Relaxed surfaces of CaNiSi (P4/nmm)

Miller indices refer to the conventional cell with roughly a = 4.0 Å, c = 6.9 Å. A slab's termination, or an adsorbate's site, needn't be the most stable one. Unless it was free, the lattice is the bulk crystal's, which may come from another functional.

A (001) slab (4 Ca, 4 Ni and 4 Si atoms), relaxed in r2SCAN:
12
Lattice="4.0763 0 0 0 4.0763 0 0 0 25.9584" pbc="T T F"
Ca 1.019 1.019 7.513
Si 3.057 3.057 8.546
Ni 3.057 1.019 9.661
Ni 1.019 3.057 9.661
Si 1.019 1.019 10.793
Ca 3.057 3.057 11.822
Ca 1.019 1.019 14.136
Si 3.057 3.057 15.166
Ni 3.057 1.019 16.298
Ni 1.019 3.057 16.298
Si 1.019 1.019 17.412
Ca 3.057 3.057 18.445
